Relaxed structures from a DFT study of an adlayer of tmeda on Co/Si-terminated CoSi(100)

They can include metastable forms and reference structures, such as a clean host or a free molecule. Learned potentials proposed many of the starting structures, and made any amorphous part.

A slab (C6Co64H16N2Si64), relaxed in rev-vdW-DF2 with the first 64 atoms held:
152
Lattice="12.4992 0 0 0 12.4992 0 0 0 27.5" pbc="T T F"
Co 0 2.219 6
Co 6.25 2.219 6
Co 3.125 5.344 6
Co 9.374 5.344 6
Co 0 8.469 6
Co 6.25 8.469 6
Co 3.125 11.594 6
Co 9.374 11.594 6
Si 0.983 0 6.055
Si 7.232 0 6.055
Si 4.107 3.125 6.055
Si 10.357 3.125 6.055
Si 0.983 6.25 6.055
Si 7.232 6.25 6.055
Si 4.107 9.374 6.055
Si 10.357 9.374 6.055
Si 4.687 0.58 6.874
Si 10.937 0.58 6.874
Co 2.468 1.562 6.929
Co 8.718 1.562 6.929
Si 1.562 3.704 6.874
Si 7.812 3.704 6.874
Co 5.593 4.687 6.929
Co 11.842 4.687 6.929
Si 4.687 6.829 6.874
Si 10.937 6.829 6.874
Co 2.468 7.812 6.929
Co 8.718 7.812 6.929
Si 1.562 9.954 6.874
Si 7.812 9.954 6.874
Co 5.593 10.937 6.929
Co 11.842 10.937 6.929
Co 4.687 2.468 8.21
Co 10.937 2.468 8.21
Co 1.562 5.593 8.21
Co 7.812 5.593 8.21
Co 4.687 8.718 8.21
Co 10.937 8.718 8.21
Co 1.562 11.842 8.21
Co 7.812 11.842 8.21
Si 0.58 1.562 8.264
Si 6.829 1.562 8.264
Si 3.704 4.687 8.264
Si 9.954 4.687 8.264
Si 0.58 7.812 8.264
Si 6.829 7.812 8.264
Si 3.704 10.937 8.264
Si 9.954 10.937 8.264
Co 5.344 0 9.138
Co 11.594 0 9.138
Si 3.125 0.983 9.084
Si 9.374 0.983 9.084
Co 2.219 3.125 9.138
Co 8.469 3.125 9.138
Si 0 4.107 9.084
Si 6.25 4.107 9.084
Co 5.344 6.25 9.138
Co 11.594 6.25 9.138
Si 3.125 7.232 9.084
Si 9.374 7.232 9.084
Co 2.219 9.374 9.138
Co 8.469 9.374 9.138
Si 0 10.357 9.084
Si 6.25 10.357 9.084
Co 0.02 2.211 10.422
Co 6.262 2.217 10.427
Co 3.134 5.339 10.426
Co 9.386 5.338 10.431
Co 0.01 8.478 10.43
Co 6.262 8.464 10.429
Co 3.141 11.587 10.424
Co 9.392 11.596 10.431
Si 4.108 3.122 10.491
Si 10.364 3.134 10.467
Si 0.98 6.249 10.492
Si 7.235 6.247 10.493
Si 4.109 9.371 10.494
Si 10.36 9.377 10.502
Si 0.993 12.494 10.484
Si 7.232 12.493 10.485
Si 4.696 0.569 11.302
Si 10.978 0.571 11.3
Co 2.493 1.534 11.307
Co 8.716 1.568 11.298
Si 1.568 3.693 11.3
Si 7.833 3.693 11.333
Co 5.607 4.663 11.304
Co 11.855 4.663 11.306
Si 4.688 6.818 11.304
Si 10.939 6.818 11.309
Co 2.48 7.782 11.312
Co 8.734 7.785 11.319
Si 1.575 9.942 11.305
Si 7.819 9.94 11.307
Co 5.613 10.91 11.315
Co 11.85 10.944 11.357
Co 4.735 2.495 12.617
Co 10.977 2.484 12.569
Co 1.603 5.608 12.61
Co 7.853 5.6 12.618
Co 4.731 8.735 12.612
Co 10.979 8.729 12.625
Co 1.61 11.861 12.603
Co 7.853 11.857 12.609
Si 0.588 1.521 12.799
Si 6.848 1.545 12.816
Si 9.962 4.628 12.833
Si 3.722 4.67 12.846
Si 6.857 7.791 12.846
Si 3.734 10.918 12.845
Si 9.989 10.891 12.844
Si 0.606 7.782 12.852
Si 9.459 0.895 13.321
Co 2.194 3.063 13.407
Si 6.326 4.08 13.438
Co 5.332 6.199 13.413
Co 11.568 6.183 13.416
Co 2.213 9.32 13.41
Co 8.456 9.321 13.421
Co 5.338 12.451 13.412
Si 3.225 0.943 13.467
Si 0.088 4.064 13.46
Si 3.218 7.192 13.481
Si 9.463 7.186 13.482
Si 0.104 10.308 13.478
Si 6.341 10.317 13.484
Co 8.485 2.964 13.584
Co 11.561 12.431 13.585
H 11.158 2.357 15.281
N 11.559 0.335 15.693
H 8.92 0.702 15.726
H 0.921 1.359 15.661
N 8.604 2.775 15.74
H 1.043 12.087 15.822
H 6.759 1.723 15.858
H 10.19 4.188 15.907
H 6.628 3.497 16.024
H 8.552 4.865 16.008
C 0.474 0.472 16.132
C 10.886 1.633 16.064
H 9.971 11.45 16.064
C 9.361 1.574 16.235
C 7.231 2.619 16.287
C 9.182 4.017 16.306
H 11.608 10.811 16.282
C 10.973 11.692 16.439
H 11.331 1.977 17.015
H 0.518 0.585 17.232
H 9.13 1.455 17.312
H 7.269 2.525 17.389
H 9.222 3.957 17.412
H 10.928 11.917 17.522

A slab (C6Co64H16N2Si64), relaxed in rev-vdW-DF2 with the first 64 atoms held:
152
Lattice="12.4992 0 0 0 12.4992 0 0 0 27.5" pbc="T T F"
Co 0 2.219 6
Co 6.25 2.219 6
Co 3.125 5.344 6
Co 9.374 5.344 6
Co 0 8.469 6
Co 6.25 8.469 6
Co 3.125 11.594 6
Co 9.374 11.594 6
Si 0.983 0 6.055
Si 7.232 0 6.055
Si 4.107 3.125 6.055
Si 10.357 3.125 6.055
Si 0.983 6.25 6.055
Si 7.232 6.25 6.055
Si 4.107 9.374 6.055
Si 10.357 9.374 6.055
Si 4.687 0.58 6.874
Si 10.937 0.58 6.874
Co 2.468 1.562 6.929
Co 8.718 1.562 6.929
Si 1.562 3.704 6.874
Si 7.812 3.704 6.874
Co 5.593 4.687 6.929
Co 11.842 4.687 6.929
Si 4.687 6.829 6.874
Si 10.937 6.829 6.874
Co 2.468 7.812 6.929
Co 8.718 7.812 6.929
Si 1.562 9.954 6.874
Si 7.812 9.954 6.874
Co 5.593 10.937 6.929
Co 11.842 10.937 6.929
Co 4.687 2.468 8.21
Co 10.937 2.468 8.21
Co 1.562 5.593 8.21
Co 7.812 5.593 8.21
Co 4.687 8.718 8.21
Co 10.937 8.718 8.21
Co 1.562 11.842 8.21
Co 7.812 11.842 8.21
Si 0.58 1.562 8.264
Si 6.829 1.562 8.264
Si 3.704 4.687 8.264
Si 9.954 4.687 8.264
Si 0.58 7.812 8.264
Si 6.829 7.812 8.264
Si 3.704 10.937 8.264
Si 9.954 10.937 8.264
Co 5.344 0 9.138
Co 11.594 0 9.138
Si 3.125 0.983 9.084
Si 9.374 0.983 9.084
Co 2.219 3.125 9.138
Co 8.469 3.125 9.138
Si 0 4.107 9.084
Si 6.25 4.107 9.084
Co 5.344 6.25 9.138
Co 11.594 6.25 9.138
Si 3.125 7.232 9.084
Si 9.374 7.232 9.084
Co 2.219 9.374 9.138
Co 8.469 9.374 9.138
Si 0 10.357 9.084
Si 6.25 10.357 9.084
Co 0.007 2.22 10.424
Co 6.26 2.207 10.429
Co 9.387 5.337 10.427
Co 3.14 5.355 10.43
Co 0.019 8.468 10.431
Co 6.271 8.473 10.422
Co 3.139 11.585 10.43
Co 9.389 11.589 10.424
Si 7.236 0 10.487
Si 4.109 3.123 10.485
Si 10.354 3.124 10.495
Si 7.237 6.242 10.492
Si 0.986 6.259 10.499
Si 4.115 9.376 10.481
Si 10.363 9.368 10.492
Si 0.981 12.498 10.478
Si 4.709 0.557 11.331
Si 10.937 0.573 11.302
Co 2.47 1.548 11.285
Co 8.728 1.531 11.318
Si 1.563 3.707 11.3
Si 7.812 3.682 11.307
Co 5.607 4.654 11.309
Co 11.859 4.664 11.317
Si 4.71 6.82 11.295
Si 10.948 6.818 11.305
Co 2.475 7.826 11.346
Co 8.744 7.777 11.309
Si 1.578 9.943 11.336
Si 7.84 9.943 11.29
Co 5.606 10.932 11.329
Co 11.858 10.915 11.303
Co 4.719 2.468 12.6
Co 10.973 2.489 12.612
Co 1.608 5.623 12.619
Co 7.858 5.6 12.61
Co 4.745 8.731 12.591
Co 10.997 8.739 12.617
Co 1.596 11.871 12.6
Co 7.859 11.856 12.607
Si 0.599 1.561 12.84
Si 9.977 4.659 12.849
Si 6.875 7.779 12.845
Si 3.701 10.887 12.777
Si 9.986 10.928 12.85
Si 6.823 1.488 12.854
Si 3.742 4.662 12.852
Si 0.622 7.802 12.867
Si 3.162 0.958 13.395
Co 2.207 3.085 13.404
Co 8.436 3.056 13.415
Co 5.348 6.194 13.402
Co 11.587 6.2 13.413
Si 3.244 7.176 13.432
Co 8.482 9.314 13.393
Si 0.073 10.34 13.441
Si 6.375 10.267 13.414
Co 11.585 12.458 13.41
Si 9.465 0.942 13.481
Si 0.096 4.074 13.481
Si 6.335 4.058 13.472
Si 9.477 7.189 13.476
Co 2.229 9.307 13.608
Co 5.299 12.335 13.589
H 4.559 9.77 15.401
H 3.062 12.108 15.561
N 5.138 12.329 15.73
H 4.224 1.755 15.784
H 6.003 1.763 15.838
N 2.509 9.539 15.792
H 1.259 11.264 15.986
H 1.605 7.638 16.082
H 3.394 7.622 16.061
C 3.839 10.154 16.14
H 6.393 10.645 16.14
H 7.219 12.213 16.073
C 5.103 1.243 16.193
C 3.862 11.688 16.188
H 0.472 9.705 16.303
C 2.508 8.179 16.395
C 1.399 10.277 16.442
C 6.305 11.705 16.406
H 4.137 9.766 17.133
H 3.674 12.019 17.228
H 5.069 1.276 17.299
H 2.53 8.256 17.5
H 1.589 10.386 17.528
H 6.206 11.803 17.504

A slab (C12Co64H32N4Si64), relaxed in rev-vdW-DF2 with the first 64 atoms held:
176
Lattice="12.4992 0 0 0 12.4992 0 0 0 27.5" pbc="T T F"
Co 0 2.219 6
Co 6.25 2.219 6
Co 3.125 5.344 6
Co 9.374 5.344 6
Co 0 8.469 6
Co 6.25 8.469 6
Co 3.125 11.594 6
Co 9.374 11.594 6
Si 0.983 0 6.055
Si 7.232 0 6.055
Si 4.107 3.125 6.055
Si 10.357 3.125 6.055
Si 0.983 6.25 6.055
Si 7.232 6.25 6.055
Si 4.107 9.374 6.055
Si 10.357 9.374 6.055
Si 4.687 0.58 6.874
Si 10.937 0.58 6.874
Co 2.468 1.562 6.929
Co 8.718 1.562 6.929
Si 1.562 3.704 6.874
Si 7.812 3.704 6.874
Co 5.593 4.687 6.929
Co 11.842 4.687 6.929
Si 4.687 6.829 6.874
Si 10.937 6.829 6.874
Co 2.468 7.812 6.929
Co 8.718 7.812 6.929
Si 1.562 9.954 6.874
Si 7.812 9.954 6.874
Co 5.593 10.937 6.929
Co 11.842 10.937 6.929
Co 4.687 2.468 8.21
Co 10.937 2.468 8.21
Co 1.562 5.593 8.21
Co 7.812 5.593 8.21
Co 4.687 8.718 8.21
Co 10.937 8.718 8.21
Co 1.562 11.842 8.21
Co 7.812 11.842 8.21
Si 0.58 1.562 8.264
Si 6.829 1.562 8.264
Si 3.704 4.687 8.264
Si 9.954 4.687 8.264
Si 0.58 7.812 8.264
Si 6.829 7.812 8.264
Si 3.704 10.937 8.264
Si 9.954 10.937 8.264
Co 5.344 0 9.138
Co 11.594 0 9.138
Si 3.125 0.983 9.084
Si 9.374 0.983 9.084
Co 2.219 3.125 9.138
Co 8.469 3.125 9.138
Si 0 4.107 9.084
Si 6.25 4.107 9.084
Co 5.344 6.25 9.138
Co 11.594 6.25 9.138
Si 3.125 7.232 9.084
Si 9.374 7.232 9.084
Co 2.219 9.374 9.138
Co 8.469 9.374 9.138
Si 0 10.357 9.084
Si 6.25 10.357 9.084
Co 0.012 2.21 10.419
Co 6.26 2.206 10.431
Co 3.141 5.348 10.427
Co 9.386 5.337 10.43
Co 0.014 8.483 10.436
Co 6.276 8.476 10.421
Co 3.141 11.575 10.433
Co 9.392 11.599 10.434
Si 7.233 0 10.491
Si 4.11 3.114 10.485
Si 10.358 3.133 10.466
Si 7.24 6.246 10.489
Si 0.982 6.258 10.49
Si 4.118 9.376 10.477
Si 10.364 9.383 10.506
Si 0.987 12.486 10.476
Si 4.712 0.553 11.333
Si 10.961 0.577 11.307
Co 2.478 1.541 11.27
Co 8.7 1.567 11.319
Si 1.564 3.703 11.289
Si 7.822 3.682 11.336
Co 5.608 4.646 11.299
Co 11.858 4.668 11.3
Si 4.721 6.814 11.277
Si 10.943 6.825 11.305
Co 2.472 7.813 11.325
Co 8.742 7.785 11.314
Si 1.579 9.931 11.348
Si 7.839 9.946 11.298
Co 5.609 10.93 11.339
Co 11.846 10.952 11.369
Co 4.724 2.459 12.617
Co 10.965 2.494 12.564
Co 1.602 5.613 12.606
Co 7.851 5.598 12.61
Co 4.747 8.717 12.581
Co 10.992 8.738 12.634
Co 1.592 11.85 12.606
Co 7.845 11.858 12.622
Si 0.579 1.541 12.779
Si 9.962 4.645 12.802
Si 3.695 10.852 12.774
Si 6.816 1.489 12.901
Si 3.739 4.645 12.86
Si 0.608 7.789 12.864
Si 6.879 7.78 12.864
Si 9.993 10.915 12.876
Si 3.145 0.947 13.368
Si 9.435 0.92 13.354
Co 2.188 3.072 13.393
Si 6.321 4.061 13.433
Co 5.354 6.185 13.384
Co 11.572 6.189 13.413
Si 3.254 7.128 13.368
Co 8.477 9.32 13.411
Si 6.367 10.264 13.435
Si 0.09 4.07 13.451
Si 9.47 7.19 13.481
Si 0.084 10.33 13.489
Co 8.477 3.011 13.585
Co 2.246 9.231 13.608
Co 5.251 12.327 13.611
Co 11.554 12.478 13.594
H 11.216 2.525 15.203
H 4.672 9.559 15.425
H 2.91 11.598 15.403
H 0.916 1.576 15.631
N 11.579 0.531 15.714
H 10.466 4.415 15.71
H 1.061 12.315 15.703
H 8.951 1.024 15.845
H 5.147 1.836 15.786
N 8.774 3.108 15.773
N 2.681 9.085 15.848
N 4.86 12.226 15.787
H 3.474 1.328 15.941
H 8.892 5.205 15.892
H 3.86 7.312 15.872
C 10.967 1.862 16.045
H 2.094 7.051 16.012
C 0.502 0.668 16.094
H 6.879 4.005 16.081
C 3.689 11.367 16.146
H 6.914 2.22 16.152
C 9.486 4.334 16.198
C 3.918 9.862 16.169
H 6.37 10.787 16.214
H 9.951 11.735 16.173
H 6.903 12.472 16.238
C 4.5 1.089 16.253
C 9.461 1.886 16.3
C 2.929 7.698 16.312
H 1.246 10.574 16.325
H 11.555 11.02 16.339
C 7.451 3.132 16.424
H 0.664 8.9 16.402
C 6.078 11.801 16.512
C 10.977 11.936 16.508
C 1.516 9.559 16.62
H 11.478 2.25 16.947
H 3.325 11.692 17.143
H 0.605 0.738 17.197
H 4.278 9.551 17.172
H 9.613 4.344 17.3
H 4.562 1.146 17.358
H 9.278 1.833 17.394
H 3.029 7.685 17.416
H 7.561 3.176 17.527
H 5.918 11.841 17.609
H 10.983 12.182 17.59
H 1.725 9.535 17.71

A slab (C12Co64H32N4Si64), relaxed in rev-vdW-DF2 with the first 64 atoms held:
176
Lattice="12.4992 0 0 0 12.4992 0 0 0 27.5" pbc="T T F"
Co 0 2.219 6
Co 6.25 2.219 6
Co 3.125 5.344 6
Co 9.374 5.344 6
Co 0 8.469 6
Co 6.25 8.469 6
Co 3.125 11.594 6
Co 9.374 11.594 6
Si 0.983 0 6.055
Si 7.232 0 6.055
Si 4.107 3.125 6.055
Si 10.357 3.125 6.055
Si 0.983 6.25 6.055
Si 7.232 6.25 6.055
Si 4.107 9.374 6.055
Si 10.357 9.374 6.055
Si 4.687 0.58 6.874
Si 10.937 0.58 6.874
Co 2.468 1.562 6.929
Co 8.718 1.562 6.929
Si 1.562 3.704 6.874
Si 7.812 3.704 6.874
Co 5.593 4.687 6.929
Co 11.842 4.687 6.929
Si 4.687 6.829 6.874
Si 10.937 6.829 6.874
Co 2.468 7.812 6.929
Co 8.718 7.812 6.929
Si 1.562 9.954 6.874
Si 7.812 9.954 6.874
Co 5.593 10.937 6.929
Co 11.842 10.937 6.929
Co 4.687 2.468 8.21
Co 10.937 2.468 8.21
Co 1.562 5.593 8.21
Co 7.812 5.593 8.21
Co 4.687 8.718 8.21
Co 10.937 8.718 8.21
Co 1.562 11.842 8.21
Co 7.812 11.842 8.21
Si 0.58 1.562 8.264
Si 6.829 1.562 8.264
Si 3.704 4.687 8.264
Si 9.954 4.687 8.264
Si 0.58 7.812 8.264
Si 6.829 7.812 8.264
Si 3.704 10.937 8.264
Si 9.954 10.937 8.264
Co 5.344 0 9.138
Co 11.594 0 9.138
Si 3.125 0.983 9.084
Si 9.374 0.983 9.084
Co 2.219 3.125 9.138
Co 8.469 3.125 9.138
Si 0 4.107 9.084
Si 6.25 4.107 9.084
Co 5.344 6.25 9.138
Co 11.594 6.25 9.138
Si 3.125 7.232 9.084
Si 9.374 7.232 9.084
Co 2.219 9.374 9.138
Co 8.469 9.374 9.138
Si 0 10.357 9.084
Si 6.25 10.357 9.084
Co 0.029 2.22 10.43
Co 6.264 2.213 10.424
Co 3.13 5.332 10.433
Co 9.389 5.336 10.432
Co 0.007 8.472 10.427
Co 6.258 8.463 10.426
Co 3.143 11.602 10.427
Co 9.385 11.595 10.429
Si 0.996 0.014 10.49
Si 4.107 3.116 10.485
Si 10.37 3.132 10.472
Si 0.982 6.243 10.489
Si 7.236 6.246 10.494
Si 4.105 9.37 10.501
Si 10.354 9.371 10.491
Si 7.228 12.492 10.486
Si 4.702 0.57 11.302
Si 10.983 0.575 11.295
Co 8.72 1.568 11.291
Si 7.84 3.69 11.328
Co 5.616 4.646 11.289
Co 11.862 4.665 11.31
Si 4.691 6.813 11.284
Si 10.933 6.814 11.31
Co 2.48 7.777 11.313
Co 8.731 7.783 11.322
Si 7.807 9.935 11.307
Si 1.576 9.958 11.278
Co 5.604 10.902 11.321
Co 11.845 10.944 11.325
Co 2.475 1.573 11.351
Si 1.577 3.691 11.355
Co 4.741 2.492 12.611
Co 10.995 2.477 12.583
Co 1.597 5.62 12.624
Co 7.863 5.594 12.616
Co 4.717 8.706 12.623
Co 10.963 8.727 12.614
Co 1.598 11.871 12.607
Co 7.836 11.853 12.608
Si 6.853 1.545 12.83
Si 9.974 4.636 12.841
Si 3.707 4.66 12.792
Si 0.591 7.781 12.804
Si 9.963 10.882 12.794
Si 0.6 1.522 12.876
Si 6.856 7.787 12.858
Si 3.739 10.916 12.875
Si 9.451 0.891 13.302
Si 6.34 4.062 13.42
Co 5.356 6.175 13.364
Co 11.567 6.197 13.433
Co 2.205 9.332 13.352
Co 8.445 9.319 13.425
Si 0.087 10.289 13.409
Co 5.338 12.454 13.413
Si 3.223 0.928 13.451
Si 0.059 4.08 13.46
Si 3.236 7.163 13.518
Si 9.459 7.189 13.5
Si 6.325 10.312 13.499
Co 8.503 2.968 13.569
Co 2.207 3.065 13.619
Co 11.529 12.387 13.56
H 11.223 2.124 15.371
H 4.075 4.837 15.391
H 1.519 5.753 15.424
H 2.482 9.234 15.56
N 11.381 0.049 15.69
H 0.911 0.658 15.681
H 8.799 0.691 15.705
N 2.993 7.183 15.711
H 1.087 8.1 15.72
H 4.444 2.408 15.778
N 8.686 2.776 15.761
H 6.76 1.909 15.917
N 2.599 3.432 15.889
H 10.4 4.033 15.867
H 5.04 6.656 15.933
H 9.599 11.373 15.852
H 6.801 3.693 16.046
H 8.843 4.859 16.02
H 4.691 8.391 15.959
H 0.657 11.435 15.964
C 10.848 1.398 16.108
C 2.342 5.921 16.14
C 2.11 8.312 16.057
H 11.112 10.495 16.071
H 3.062 1.387 16.222
C 9.317 1.5 16.241
C 3.284 4.723 16.152
C 0.269 12.434 16.199
C 7.317 2.764 16.326
C 9.396 3.954 16.304
H 0.618 4.074 16.326
C 4.327 7.411 16.298
C 10.601 11.44 16.294
C 3.518 2.375 16.365
H 0.944 2.355 16.606
C 1.365 3.358 16.693
H 11.29 1.641 17.093
H 3.784 4.659 17.142
H 1.904 6.077 17.145
H 2.113 8.479 17.152
H 0.298 0.101 17.296
H 9.056 1.383 17.313
H 3.747 2.521 17.442
H 7.355 2.686 17.432
H 9.467 3.895 17.41
H 4.273 7.387 17.402
H 10.525 11.568 17.392
H 1.58 3.56 17.764

A slab (C12Co64H32N4Si64), relaxed in rev-vdW-DF2 with the first 64 atoms held:
176
Lattice="12.4992 0 0 0 12.4992 0 0 0 27.5" pbc="T T F"
Co 0 2.219 6
Co 6.25 2.219 6
Co 3.125 5.344 6
Co 9.374 5.344 6
Co 0 8.469 6
Co 6.25 8.469 6
Co 3.125 11.594 6
Co 9.374 11.594 6
Si 0.983 0 6.055
Si 7.232 0 6.055
Si 4.107 3.125 6.055
Si 10.357 3.125 6.055
Si 0.983 6.25 6.055
Si 7.232 6.25 6.055
Si 4.107 9.374 6.055
Si 10.357 9.374 6.055
Si 4.687 0.58 6.874
Si 10.937 0.58 6.874
Co 2.468 1.562 6.929
Co 8.718 1.562 6.929
Si 1.562 3.704 6.874
Si 7.812 3.704 6.874
Co 5.593 4.687 6.929
Co 11.842 4.687 6.929
Si 4.687 6.829 6.874
Si 10.937 6.829 6.874
Co 2.468 7.812 6.929
Co 8.718 7.812 6.929
Si 1.562 9.954 6.874
Si 7.812 9.954 6.874
Co 5.593 10.937 6.929
Co 11.842 10.937 6.929
Co 4.687 2.468 8.21
Co 10.937 2.468 8.21
Co 1.562 5.593 8.21
Co 7.812 5.593 8.21
Co 4.687 8.718 8.21
Co 10.937 8.718 8.21
Co 1.562 11.842 8.21
Co 7.812 11.842 8.21
Si 0.58 1.562 8.264
Si 6.829 1.562 8.264
Si 3.704 4.687 8.264
Si 9.954 4.687 8.264
Si 0.58 7.812 8.264
Si 6.829 7.812 8.264
Si 3.704 10.937 8.264
Si 9.954 10.937 8.264
Co 5.344 0 9.138
Co 11.594 0 9.138
Si 3.125 0.983 9.084
Si 9.374 0.983 9.084
Co 2.219 3.125 9.138
Co 8.469 3.125 9.138
Si 0 4.107 9.084
Si 6.25 4.107 9.084
Co 5.344 6.25 9.138
Co 11.594 6.25 9.138
Si 3.125 7.232 9.084
Si 9.374 7.232 9.084
Co 2.219 9.374 9.138
Co 8.469 9.374 9.138
Si 0 10.357 9.084
Si 6.25 10.357 9.084
Co 0.012 2.222 10.43
Co 6.258 2.214 10.426
Co 3.14 5.337 10.422
Co 9.391 5.346 10.43
Co 0.012 8.472 10.43
Co 6.258 8.463 10.426
Co 3.14 11.587 10.422
Co 9.391 11.596 10.43
Si 0.988 0.002 10.482
Si 4.107 3.113 10.503
Si 10.36 3.132 10.488
Si 7.23 6.248 10.494
Si 0.988 6.252 10.482
Si 4.107 9.363 10.503
Si 10.36 9.382 10.488
Si 7.23 12.497 10.494
Si 4.693 0.56 11.298
Si 10.953 0.574 11.337
Co 2.488 1.523 11.31
Co 8.73 1.544 11.303
Si 1.578 3.7 11.277
Si 7.815 3.697 11.301
Co 5.612 4.645 11.316
Co 11.849 4.702 11.336
Si 4.693 6.81 11.298
Si 10.953 6.824 11.337
Co 2.488 7.773 11.31
Co 8.73 7.793 11.303
Si 7.815 9.946 11.301
Si 1.577 9.95 11.277
Co 5.612 10.895 11.316
Co 11.849 10.951 11.336
Co 4.717 2.457 12.629
Co 10.966 2.49 12.607
Co 1.621 5.615 12.599
Co 7.866 5.617 12.612
Co 4.717 8.707 12.629
Co 10.966 8.74 12.607
Co 1.621 11.864 12.599
Co 7.866 11.866 12.612
Si 0.591 1.509 12.803
Si 9.987 4.676 12.837
Si 0.591 7.758 12.803
Si 9.987 10.926 12.837
Si 6.858 1.556 12.852
Si 3.741 4.671 12.866
Si 6.858 7.806 12.852
Si 3.741 10.92 12.866
Si 9.437 0.966 13.445
Co 2.204 3.076 13.355
Co 8.46 3.089 13.413
Si 0.107 4.031 13.409
Co 5.362 6.189 13.384
Si 9.438 7.216 13.445
Co 2.204 9.326 13.355
Co 8.46 9.338 13.413
Si 0.107 10.281 13.409
Co 5.362 12.439 13.384
Si 3.216 0.904 13.539
Si 6.348 4.067 13.484
Si 3.217 7.153 13.539
Si 6.348 10.317 13.484
Co 11.599 6.159 13.589
Co 11.598 12.409 13.589
H 1.103 1.79 15.43
H 1.104 8.04 15.431
H 1.085 5.29 15.571
H 1.083 11.538 15.571
H 3.218 2.962 15.73
H 3.219 9.213 15.729
N 11.731 0.001 15.753
N 2.916 0.883 15.843
N 11.732 6.25 15.753
N 2.917 7.135 15.844
H 4.705 2.005 15.88
H 11.613 2.118 15.853
H 9.911 5.173 15.907
H 4.706 8.257 15.879
H 11.613 8.367 15.854
H 9.909 11.425 15.906
H 11.38 4.172 15.955
H 11.377 10.423 15.954
H 10.087 1.271 16.13
H 3.022 5.042 16.12
H 4.579 5.887 16.098
H 10.088 7.519 16.132
H 3.019 11.29 16.118
H 4.577 12.134 16.098
C 1.487 1.085 16.191
C 3.667 2.088 16.231
C 0.645 6.06 16.22
C 1.488 7.335 16.191
C 3.668 8.34 16.231
C 0.643 12.31 16.22
C 11.166 1.239 16.332
C 10.939 5.118 16.29
C 11.167 7.488 16.333
C 10.936 11.369 16.289
C 3.535 12.198 16.45
C 3.537 5.951 16.451
H 1.432 1.593 17.174
H 1.433 7.844 17.174
H 3.64 2.224 17.33
H 0.615 5.667 17.257
H 3.641 8.477 17.329
H 0.612 11.917 17.257
H 11.333 1.268 17.428
H 10.929 5.149 17.399
H 11.334 7.517 17.429
H 10.926 11.4 17.398
H 3.523 6.012 17.556
H 3.52 12.259 17.555
